Relaxed structures: In0.625Al0.375As0.3125P0.6875/MgS0.6875Se0.3125 on GaAs(110)

Each layer is strained to the substrate's lattice, and an alloy is one quasirandom cell.

Bulk In0.625Al0.375As0.3125P0.6875, strained in its (110) plane (6 Al, 5 As, 10 In and 11 P atoms), relaxed in r2SCAN+rVV10:
32
Lattice="7.9917 0 0 0 11.302 0 0 0 8.3083" pbc="T T T"
P 6.001 4.134 1.033
As 1.984 4.17 1.033
In 4.058 5.687 1.039
In 7.919 5.719 0.993
P 5.888 9.799 1.032
P 2.099 9.986 1.029
Al 4.041 11.274 1.032
In 7.945 11.298 1.04
P 4.03 1.184 3.116
In 5.964 2.793 3.148
As 7.889 7.188 3.114
In 2.04 8.592 3.109
Al 5.959 8.623 3.145
P 7.964 1.299 3.231
In 2.033 2.737 3.196
As 4.109 7.069 3.234
Al 7.899 0.007 5.193
P 2.09 4.295 5.201
P 5.896 4.256 5.199
Al 4.018 5.636 5.198
In 7.966 5.699 5.232
P 5.995 9.896 5.2
As 1.993 10.091 5.201
Al 4.086 11.3 5.197
P 7.964 1.298 7.155
In 2.04 2.725 7.191
In 5.957 2.783 7.238
As 4.104 7.074 7.155
Al 5.995 8.587 7.241
P 4.031 1.18 7.268
P 7.882 7.198 7.266
In 1.996 8.558 7.275

A superlattice of the two layers (12 Al, 10 As, 20 In, 32 Mg, 22 P, 22 S and 10 Se atoms), relaxed in r2SCAN:
128
Lattice="7.9917 0 0 0 11.302 0 0 0 33.071" pbc="T T T"
P 5.988 4.167 0.944
P 2.11 10.005 0.92
As 1.997 4.164 0.982
Al 4.007 0.039 1.117
In 7.942 5.685 1.069
In 4.04 5.676 1.174
P 5.872 9.918 1.168
In 7.98 11.294 1.23
In 5.954 2.911 3.116
As 7.889 7.302 3.086
In 2.053 8.71 3.072
P 4.014 1.3 3.153
In 2.034 2.869 3.223
Al 5.956 8.746 3.218
P 7.967 1.433 3.306
As 4.113 7.178 3.275
Al 4.078 0.097 5.221
Al 7.904 0.112 5.245
P 2.087 4.413 5.234
P 5.895 4.355 5.197
Al 4.019 5.739 5.235
In 7.96 5.814 5.223
As 1.99 10.176 5.202
P 5.997 10.001 5.264
P 7.967 1.404 7.2
In 2.039 2.834 7.218
As 4.11 7.172 7.194
P 4.029 1.289 7.282
In 5.96 2.891 7.251
P 7.88 7.292 7.279
In 1.998 8.652 7.291
Al 5.999 8.686 7.283
Al 4.036 0.072 9.346
In 7.918 5.817 9.322
In 7.951 0.094 9.383
P 5.999 4.23 9.37
As 1.983 4.268 9.375
In 4.056 5.786 9.387
P 5.887 9.907 9.361
P 2.101 10.077 9.363
P 4.03 1.276 11.425
As 7.888 7.297 11.44
In 2.034 2.829 11.534
In 5.967 2.887 11.491
In 2.047 8.695 11.459
Al 5.962 8.735 11.46
P 7.968 1.387 11.577
As 4.12 7.173 11.577
Al 4.082 0.107 13.507
P 2.089 4.428 13.512
P 5.901 4.369 13.539
P 6 9.992 13.511
Al 7.907 0.119 13.554
Al 4.023 5.761 13.558
In 7.965 5.821 13.571
As 1.995 10.175 13.583
In 2.018 2.817 15.442
Al 6.021 8.542 15.43
P 4.006 1.313 15.53
P 7.985 1.361 15.545
In 5.977 2.828 15.525
As 4.117 7.062 15.593
In 1.988 8.513 15.56
P 7.88 7.162 15.7
Se 5.989 9.784 17.546
S 1.983 4.17 17.646
Mg 0.056 11.301 17.639
Mg 3.938 0.002 17.668
S 6.001 4.157 17.715
Mg 4.002 5.551 17.659
Mg 7.975 5.601 17.663
S 1.999 9.842 17.768
Mg 5.993 8.256 19.619
S 0.004 1.377 19.651
S 3.988 1.379 19.699
Mg 1.99 2.779 19.671
Mg 5.997 2.754 19.712
S 0.012 6.897 19.733
S 3.98 6.9 19.678
Mg 1.996 8.312 19.668
Mg 0.003 11.299 21.649
S 1.992 4.127 21.71
S 5.997 4.134 21.734
Mg 3.989 5.511 21.671
Se 2.007 9.784 21.736
Se 5.981 9.78 21.657
Mg 3.991 0.048 21.757
Mg 0.005 5.546 21.77
Se 0.003 1.355 23.792
S 3.988 1.361 23.828
Mg 2.054 2.834 23.785
Mg 5.934 2.821 23.802
S 0.011 6.9 23.818
Se 3.982 6.9 23.795
Mg 6.054 8.353 23.767
Mg 1.937 8.398 23.86
S 1.994 4.13 25.857
S 5.997 4.128 25.862
Mg 3.998 5.498 25.905
Mg 7.989 5.534 25.852
S 2.004 9.791 25.86
Se 5.985 9.777 25.87
Mg 0.055 11.241 25.905
Mg 3.939 11.288 25.875
Mg 2 8.309 27.803
S 0.008 1.38 27.869
S 3.988 1.362 27.927
Mg 1.998 2.773 27.885
Mg 5.993 2.754 27.875
S 0.016 6.88 27.896
S 3.981 6.892 27.888
Mg 5.993 8.257 27.909
Mg 7.986 11.273 29.84
S 2 4.115 29.926
S 5.992 4.125 29.903
Mg 3.992 5.509 29.887
Se 2.008 9.787 29.856
Se 5.986 9.771 29.947
Mg 4.002 0.012 29.987
Mg 0.003 5.546 29.963
S 7.976 7.022 31.947
Se 7.974 1.338 31.981
Mg 2.078 2.748 31.951
Mg 5.923 2.807 31.959
Se 4.004 7.005 31.954
Mg 1.942 8.476 32.027
S 4.028 1.258 32.147
Mg 6.042 8.502 32.155
